Relaxed point defects in Ta2GaN (P63/mmc)

Each is one defect in a periodic cell, named by the atoms that it adds and removes. Nearby atoms may have rearranged, and its site needn't be the most stable one. Unless it was free, the lattice is the bulk crystal's, which may come from another functional.

One interstitial H atom (Ga6HN6Ta12), relaxed in r2SCAN with the lattice free:
25
Lattice="-4.4452 -2.5664 0 4.4452 -2.5664 0 0 0 14.415" pbc="T T T"
Ta -1.453 -4.275 1.371
Ta -2.957 -1.708 1.371
Ta 0.018 -1.689 1.371
Ga -2.854 -3.466 3.569
Ga 0.018 -3.306 3.569
Ga -1.556 -0.899 3.569
H -4.428 -2.557 4.863
Ta -1.467 -4.267 5.829
Ta -2.943 -1.7 5.829
Ta 0.018 -1.705 5.829
N -4.428 -2.557 7.237
N -1.464 -2.557 7.213
N 1.499 -2.557 7.213
Ta -2.943 -3.414 8.603
Ta 0.018 -3.409 8.603
Ta -1.467 -0.848 8.603
Ga -1.464 -4.268 10.811
Ga -2.946 -1.701 10.811
Ga 0.018 -1.702 10.811
Ta -2.946 -3.413 13.019
Ta 0.018 -3.412 13.019
Ta -1.464 -0.846 13.019
N -4.428 -2.557 14.396
N -1.464 -2.557 14.407
N 1.499 -2.557 14.407
